Relaxed structures: Al3GaGe4Se4

The Al and Ga atoms of Al3GaGe4Se4 were arranged in different patterns on the sites that they share. All patterns used one cell of 24 atoms with 8 of these sites, and the atoms and the lattice relaxed.

Al3GaGe4Se4 (Pm), relaxed in HSE06+D3 (VASP):
{"group": "Pm", "cell": {"a": 6.682, "b": 3.856, "c": 11.513, "beta": 101.16}, "sites": [["Al", "1a", 0.2512, 0, 0.7561], ["Al", "1a", 0.7452, 0, 0.2401], ["Al", "1b", 0.7526, 0.5, 0.7559], ["Ga", "1b", 0.2522, 0.5, 0.2498], ["Ge", "1a", 0.1762, 0, 0.5393], ["Ge", "1a", 0.8176, 0, 0.457], ["Ge", "1b", 0.3226, 0.5, 0.4646], ["Ge", "1b", 0.6832, 0.5, 0.5395], ["Se", "1a", 0.3826, 0, 0.1487], ["Se", "1a", 0.6161, 0, 0.8491], ["Se", "1b", 0.1168, 0.5, 0.8503], ["Se", "1b", 0.8836, 0.5, 0.1495]]}

Al3GaGe4Se4 (Pm), relaxed in LDA (our DFT code):
{"group": "Pm", "cell": {"a": 6.637, "b": 3.833, "c": 11.243, "beta": 101.44}, "sites": [["Al", "1a", 0.2533, 0, 0.76], ["Al", "1a", 0.7429, 0, 0.2353], ["Al", "1b", 0.7545, 0.5, 0.7602], ["Ga", "1b", 0.2505, 0.5, 0.2463], ["Ge", "1a", 0.1762, 0, 0.5395], ["Ge", "1a", 0.8168, 0, 0.4557], ["Ge", "1b", 0.3225, 0.5, 0.4639], ["Ge", "1b", 0.6837, 0.5, 0.5401], ["Se", "1a", 0.3778, 0, 0.1419], ["Se", "1a", 0.6195, 0, 0.8572], ["Se", "1b", 0.1204, 0.5, 0.8579], ["Se", "1b", 0.8818, 0.5, 0.1421]]}

Al3GaGe4Se4 (R-3m), relaxed in rVV10 (VASP):
{"group": "R-3m", "cell": {"a": 7.897, "c": 33.856}, "sites": [["Al", "18h", 0.0014, 0.5007, 0.7455], ["Ga", "6c", 0, 0, 0.2498], ["Ge", "6c", 0, 0, 0.1768], ["Ge", "18h", 0.0036, 0.5018, 0.181], ["Se", "6c", 0, 0, 0.3809], ["Se", "18h", 0.0006, 0.5003, 0.6188]]}

Al3GaGe4Se4 (R-3m), relaxed in r2SCAN+D3(BJ) (our DFT code):
{"group": "R-3m", "cell": {"a": 7.721, "c": 33.67}, "sites": [["Al", "18h", 0.0012, 0.5006, 0.7469], ["Ga", "6c", 0, 0, 0.2493], ["Ge", "6c", 0, 0, 0.1776], ["Ge", "18h", 0.0025, 0.5013, 0.1805], ["Se", "6c", 0, 0, 0.3826], ["Se", "18h", 0.0008, 0.5004, 0.3828]]}

Al3GaGe4Se4 (R-3m), relaxed in LDA (our DFT code):
{"group": "R-3m", "cell": {"a": 7.666, "c": 33.064}, "sites": [["Al", "18h", 0.0014, 0.5007, 0.7458], ["Ga", "6c", 0, 0, 0.2505], ["Ge", "6c", 0, 0, 0.178], ["Ge", "18h", 0.0023, 0.5012, 0.1807], ["Se", "6c", 0, 0, 0.3806], ["Se", "18h", 0.0016, 0.5008, 0.3808]]}

Al3GaGe4Se4 (C2/m), relaxed in rVV10 (VASP):
{"group": "C2/m", "cell": {"a": 13.673, "b": 7.897, "c": 12.165, "beta": 111.93}, "sites": [["Al", "4i", 0.0052, 0.5, 0.2628], ["Al", "8j", 0.2462, 0.2473, 0.7366], ["Ga", "4i", 0.0011, 0, 0.7502], ["Ge", "4i", 0.0682, 0.5, 0.957], ["Ge", "4i", 0.0758, 0, 0.9697], ["Ge", "8j", 0.1818, 0.2553, 0.043], ["Se", "4i", 0.1311, 0, 0.6414], ["Se", "4i", 0.1321, 0.5, 0.6447], ["Se", "8j", 0.1185, 0.2502, 0.3564]]}

Al3GaGe4Se4 (C2/m), relaxed in r2SCAN+D3(BJ) (our DFT code):
{"group": "C2/m", "cell": {"a": 13.37, "b": 7.72, "c": 12.073, "beta": 111.62}, "sites": [["Al", "4i", 0.0038, 0.5, 0.2591], ["Al", "8j", 0.2474, 0.2481, 0.7408], ["Ga", "4i", 0.0013, 0, 0.7521], ["Ge", "4i", 0.0687, 0.5, 0.9581], ["Ge", "4i", 0.0743, 0, 0.9674], ["Ge", "8j", 0.1811, 0.2539, 0.0416], ["Se", "4i", 0.1322, 0, 0.6473], ["Se", "4i", 0.1333, 0.5, 0.6489], ["Se", "8j", 0.1168, 0.2491, 0.3517]]}

Al3GaGe4Se4 (C2/m), relaxed in LDA (our DFT code):
{"group": "C2/m", "cell": {"a": 13.274, "b": 7.666, "c": 11.87, "beta": 111.8}, "sites": [["Al", "4i", 0.0048, 0.5, 0.2627], ["Al", "8j", 0.2466, 0.2482, 0.7376], ["Ga", "4i", 0.0003, 0, 0.7488], ["Ge", "4i", 0.0684, 0.5, 0.9574], ["Ge", "4i", 0.0741, 0, 0.9667], ["Ge", "8j", 0.1811, 0.254, 0.0419], ["Se", "4i", 0.1301, 0, 0.6417], ["Se", "4i", 0.1315, 0.5, 0.6427], ["Se", "8j", 0.1183, 0.2483, 0.3576]]}
